Relaxed structures: F-43m AlP(110) on Pnnm CaCl2(110)

7 cells of AlP(110) on 4 of CaCl2(110), with [1-1-1] along [1-11]; the film is strained by +4.5% and −3.8% in the plane and +0.1% along its normal. The learned potential PET-MAD placed the film on the substrate, for up to three pairs of terminations. DFT then relaxed up to 6 Å on each side of the interface, with the rest of the substrate held and the rest of the film rigid, and the same atoms of each slab alone.

The interface (70 Al, 40 Ca, 80 Cl and 70 P atoms), relaxed in r2SCAN+rVV10:
260
Lattice="4.1424 8.9644 0 -12.4273 8.9644 0 0 0 53.76" pbc="T T F"
Cl -4.144 4.214 6.786
Cl -0.002 4.214 6.786
Cl -8.287 13.178 6.786
Cl -4.144 13.178 6.786
Cl -10.357 9.954 7.924
Cl -6.215 9.954 7.924
Cl -2.072 9.954 7.924
Cl 2.07 9.954 7.924
Ca -2.073 3.805 8.402
Ca -10.358 12.769 8.402
Ca -6.216 12.769 8.402
Ca -2.073 12.769 8.402
Ca -8.287 8.3 8.584
Ca -4.144 8.3 8.584
Ca -0.002 8.3 8.584
Ca -8.287 17.264 8.584
Cl -6.213 6.577 8.877
Cl -2.071 6.577 8.877
Cl 2.072 6.577 8.877
Cl -6.213 15.541 8.877
Cl -4.144 3.454 10.255
Cl -0.001 3.454 10.255
Cl -8.286 12.418 10.255
Cl -4.144 12.418 10.255
Cl -8.285 8.745 11.207
Cl -4.143 8.745 11.207
Cl 0 8.745 11.207
Cl -8.285 17.71 11.207
Cl -6.214 5.679 12.678
Cl -2.071 5.679 12.678
Cl 2.071 5.679 12.678
Cl -6.214 14.643 12.678
Ca -4.142 3.914 12.958
Ca 0 3.914 12.958
Ca -10.356 8.397 12.958
Ca -6.214 8.396 12.958
Ca -2.071 8.396 12.958
Ca 2.071 8.396 12.958
Ca -8.285 12.879 12.958
Ca -4.142 12.879 12.958
Cl -2.071 2.15 13.237
Cl -10.356 11.114 13.237
Cl -6.214 11.114 13.237
Cl -2.071 11.114 13.237
Cl -8.285 8.192 14.733
Cl -4.142 8.192 14.733
Cl 0 8.192 14.733
Cl -8.285 17.156 14.733
Cl -4.142 4.308 15.661
Cl 0 4.308 15.661
Cl -8.285 13.273 15.661
Cl -4.142 13.273 15.661
Cl -10.356 10.351 17.157
Cl -6.214 10.351 17.157
Cl -2.071 10.351 17.157
Cl 2.071 10.351 17.157
Ca -2.071 4.104 17.436
Ca -8.285 8.586 17.436
Ca -4.142 8.586 17.436
Ca 0 8.586 17.436
Ca -10.356 13.068 17.436
Ca -6.214 13.068 17.436
Ca -2.071 13.068 17.436
Ca -8.285 17.55 17.436
Cl -6.214 6.821 17.716
Cl -2.071 6.821 17.716
Cl 2.071 6.821 17.716
Cl -6.214 15.785 17.716
Cl -4.142 3.899 19.211
Cl 0 3.899 19.211
Cl -8.285 12.863 19.211
Cl -4.142 12.863 19.211
Cl 0 0.015 20.139
Cl -8.285 8.98 20.139
Cl -4.142 8.98 20.139
Cl 0 8.98 20.139
Cl -6.214 6.058 21.635
Cl -2.071 6.058 21.635
Cl 2.071 6.058 21.635
Cl -6.214 15.022 21.635
Ca -4.142 4.293 21.914
Ca 0 4.293 21.914
Ca -10.356 8.775 21.914
Ca -6.214 8.775 21.914
Ca -2.071 8.775 21.914
Ca 2.071 8.775 21.914
Ca -8.285 13.257 21.914
Ca -4.142 13.257 21.914
Cl -2.071 2.528 22.194
Cl -10.356 11.493 22.194
Cl -6.214 11.492 22.194
Cl -2.071 11.492 22.194
Cl -4.192 8.504 23.615
Cl -0.001 8.556 23.595
Cl -8.291 8.693 23.655
Cl -8.211 17.645 23.791
Cl -7.961 14.051 24.534
Cl -4.207 13.2 24.61
Cl 0.209 4.331 24.703
Cl -4.251 4.398 24.701
Cl -2.177 1.741 25.483
Ca -6.405 12.014 25.456
Cl -6.534 6.844 25.687
Cl -2.511 10.342 25.805
Cl -8.893 11.103 25.82
Cl -1.692 6.824 25.953
Ca -4.056 7.991 26.276
Ca -0.183 9.076 26.25
Ca -9.996 13.631 26.292
Cl 1.922 7.337 26.421
Ca -2.106 4.232 26.468
Ca -2.249 13.014 26.538
Ca -0.256 0.364 26.553
Ca -8.054 8.669 26.879
Cl -5.624 9.972 27.294
Cl -10.628 8.044 27.598
Cl -6.076 13.563 27.618
Cl 0.813 2.936 27.735
Cl -4.572 5.727 27.79
Cl -0.148 11.331 27.834
P -2.572 8.216 29.236
P -9.256 14.377 29.23
P -7.941 6.869 29.32
P 2.661 9.397 29.289
P -8.614 10.564 29.333
P -3.213 12.079 29.269
P -1.917 4.334 29.408
Al -4.845 13.709 29.52
Al -4.088 9.939 29.636
Al -10.209 12.22 29.61
Al -2.958 2.232 29.681
Al -3.453 6.047 29.731
Al -9.57 8.465 29.73
Al 1.869 7.235 29.771
Al -7.982 14.779 31.245
Al -0.261 0.773 31.315
Al -6.712 7.231 31.279
Al -1.404 8.563 31.276
P -5.648 9.413 31.313
Al -7.351 11.012 31.263
Al -1.99 12.393 31.275
P -6.287 13.197 31.322
P 0.822 2.917 31.436
Al -0.736 4.644 31.369
P -5.052 5.591 31.385
P 0.223 6.864 31.368
P -11.111 8.017 31.398
P -0.344 10.723 31.389
P -3.295 11.982 33.249
P -2.109 4.295 33.283
Al -3.75 5.965 33.312
P -8.024 6.84 33.251
Al 1.565 7.227 33.306
P -2.696 8.144 33.253
Al -9.695 8.475 33.282
P 2.597 9.401 33.283
Al -4.351 9.803 33.279
P -8.608 10.648 33.265
Al 0.973 11.086 33.313
Al -10.247 12.309 33.316
Al -4.964 13.628 33.263
P -9.236 14.502 33.259
Al -0.219 0.812 35.214
P 0.831 2.993 35.214
Al -0.811 4.654 35.214
P -5.087 5.555 35.214
P 0.239 6.835 35.214
Al -6.729 7.215 35.214
P -11.005 8.116 35.214
Al -1.403 8.496 35.214
P -5.679 9.396 35.214
P -0.353 10.677 35.214
Al -7.32 11.057 35.214
Al -1.994 12.338 35.214
P -6.271 13.238 35.214
Al -7.912 14.899 35.214
P -2.128 4.274 37.148
Al -3.77 5.934 37.148
P -8.046 6.835 37.148
Al 1.556 7.215 37.148
P -2.72 8.116 37.148
Al -9.687 8.496 37.148
P 2.606 9.396 37.148
Al -4.362 9.776 37.148
P -8.638 10.677 37.148
Al 0.964 11.057 37.148
P -3.312 11.958 37.148
Al -10.279 12.338 37.148
Al -4.953 13.618 37.148
P -9.229 14.519 37.148
Al -0.219 0.812 39.082
P 0.831 2.993 39.082
Al -0.811 4.654 39.082
P -5.087 5.555 39.082
P 0.239 6.835 39.082
Al -6.729 7.215 39.082
P -11.005 8.116 39.082
Al -1.403 8.496 39.082
P -5.679 9.396 39.082
P -0.353 10.677 39.082
Al -7.32 11.057 39.082
Al -1.994 12.338 39.082
P -6.271 13.238 39.082
Al -7.912 14.899 39.082
P -2.128 4.274 41.016
Al -3.77 5.934 41.016
P -8.046 6.835 41.016
Al 1.556 7.215 41.016
P -2.72 8.116 41.016
Al -9.687 8.496 41.016
P 2.606 9.396 41.016
Al -4.362 9.776 41.016
P -8.638 10.677 41.016
Al 0.964 11.057 41.016
P -3.312 11.958 41.016
Al -10.279 12.338 41.016
Al -4.953 13.618 41.016
P -9.229 14.519 41.016
Al -0.206 0.823 42.924
Al -0.798 4.664 42.924
Al -6.715 7.226 42.924
Al -1.389 8.506 42.924
Al -7.307 11.068 42.924
Al -1.981 12.348 42.924
Al -7.899 14.909 42.924
P 0.849 3.003 42.962
P -5.068 5.564 42.962
P 0.258 6.845 42.962
P -10.986 8.126 42.962
P -5.66 9.406 42.962
P -0.334 10.687 42.962
P -6.252 13.248 42.962
P -2.131 4.269 44.861
P -8.049 6.831 44.861
P -2.723 8.111 44.861
P 2.603 9.392 44.861
P -8.64 10.673 44.861
P -3.314 11.953 44.861
P -9.232 14.514 44.861
Al -3.768 5.926 44.952
Al 1.558 7.206 44.952
Al -9.686 8.487 44.952
Al -4.36 9.768 44.952
Al 0.966 11.048 44.952
Al -10.277 12.329 44.952
Al -4.952 13.609 44.952
Al 0.173 0.913 46.37
Al -0.419 4.755 46.37
Al -6.337 7.316 46.37
Al -1.011 8.597 46.37
Al -6.928 11.158 46.37
Al -1.602 12.439 46.37
Al -7.52 15 46.37
P 0.962 3.022 46.972
P -4.955 5.583 46.972
P 0.371 6.864 46.972
P -10.873 8.145 46.972
P -5.547 9.425 46.972
P -0.221 10.706 46.972
P -6.139 13.267 46.972

The strained slab of F-43m AlP(110) alone (70 Al and 70 P atoms), relaxed in r2SCAN+rVV10:
140
Lattice="4.1424 8.9644 0 -12.4273 8.9644 0 0 0 30.72" pbc="T T F"
P -1.977 4.322 6.503
P -7.895 6.882 6.503
P -2.569 8.162 6.502
P 2.756 9.444 6.502
P -8.487 10.723 6.502
P -3.162 12.005 6.502
P -9.079 14.566 6.503
Al -2.768 2.213 7.104
Al -3.36 6.053 7.103
Al 1.967 7.334 7.103
Al -9.277 8.614 7.103
Al -3.95 9.895 7.104
Al -9.869 12.456 7.103
Al -4.543 13.739 7.103
Al -0.201 0.822 8.523
Al -0.792 4.663 8.523
Al -6.71 7.224 8.524
Al -1.384 8.505 8.523
Al -7.301 11.066 8.523
Al -1.976 12.348 8.523
Al -7.893 14.909 8.523
P 0.847 3.008 8.613
P -5.07 5.57 8.613
P 0.255 6.849 8.613
P -10.989 8.131 8.613
P -5.662 9.411 8.613
P -0.338 10.692 8.613
P -6.255 13.253 8.613
P -2.092 4.303 10.515
P -8.01 6.865 10.515
P -2.684 8.145 10.514
P 2.641 9.426 10.515
P -8.602 10.706 10.515
P -3.276 11.987 10.515
P -9.193 14.548 10.514
Al -3.74 5.964 10.552
Al 1.586 7.244 10.552
Al -9.658 8.525 10.552
Al -4.332 9.806 10.552
Al 0.994 11.087 10.552
Al -10.249 12.367 10.552
Al -4.924 13.648 10.552
Al -0.202 0.831 12.46
P 0.847 3.012 12.461
Al -0.794 4.673 12.46
P -5.071 5.574 12.461
P 0.255 6.854 12.461
Al -6.712 7.234 12.46
P -10.988 8.135 12.461
Al -1.386 8.515 12.46
P -5.662 9.415 12.461
P -0.336 10.696 12.461
Al -7.304 11.076 12.46
Al -1.978 12.357 12.46
P -6.254 13.257 12.461
Al -7.896 14.918 12.46
P -2.112 4.293 14.395
Al -3.753 5.953 14.394
P -8.029 6.854 14.395
Al 1.573 7.234 14.394
P -2.703 8.135 14.395
Al -9.671 8.515 14.394
P 2.623 9.415 14.395
Al -4.345 9.795 14.394
P -8.621 10.696 14.395
Al 0.981 11.076 14.394
P -3.295 11.977 14.395
Al -10.263 12.357 14.394
Al -4.937 13.637 14.394
P -9.213 14.538 14.395
Al -0.202 0.831 16.328
P 0.847 3.012 16.329
Al -0.794 4.673 16.328
P -5.071 5.574 16.329
P 0.255 6.854 16.329
Al -6.712 7.234 16.328
P -10.988 8.135 16.329
Al -1.386 8.515 16.328
P -5.662 9.415 16.329
P -0.336 10.696 16.329
Al -7.304 11.076 16.328
Al -1.978 12.357 16.328
P -6.254 13.257 16.329
Al -7.896 14.918 16.328
P -2.112 4.293 18.263
Al -3.753 5.953 18.262
P -8.029 6.854 18.263
Al 1.573 7.234 18.262
P -2.703 8.135 18.263
Al -9.671 8.515 18.262
P 2.623 9.415 18.263
Al -4.345 9.795 18.262
P -8.621 10.696 18.263
Al 0.981 11.076 18.262
P -3.295 11.977 18.263
Al -10.263 12.357 18.262
Al -4.937 13.637 18.262
P -9.213 14.538 18.263
Al -0.189 0.841 20.171
P 0.866 3.022 20.208
Al -0.781 4.683 20.171
P -5.052 5.583 20.208
P 0.274 6.864 20.208
Al -6.699 7.245 20.171
P -10.969 8.145 20.208
Al -1.373 8.525 20.171
P -5.643 9.425 20.208
P -0.317 10.706 20.208
Al -7.29 11.086 20.171
Al -1.965 12.367 20.171
P -6.235 13.267 20.208
Al -7.882 14.928 20.171
P -2.114 4.288 22.107
P -8.032 6.849 22.107
P -2.706 8.13 22.107
P 2.62 9.411 22.107
P -8.624 10.691 22.107
P -3.298 11.972 22.107
P -9.215 14.533 22.107
Al -3.751 5.944 22.198
Al 1.575 7.225 22.198
Al -9.669 8.506 22.198
Al -4.343 9.786 22.198
Al 0.983 11.067 22.198
Al -10.261 12.348 22.198
Al -4.935 13.628 22.198
Al 0.19 0.932 23.617
Al -0.402 4.774 23.617
Al -6.32 7.335 23.617
Al -0.994 8.616 23.617
Al -6.912 11.177 23.617
Al -1.586 12.458 23.617
Al -7.503 15.019 23.617
P 0.979 3.041 24.218
P -4.939 5.602 24.218
P 0.387 6.883 24.218
P -10.857 8.164 24.218
P -5.53 9.444 24.218
P -0.205 10.725 24.218
P -6.122 13.286 24.218
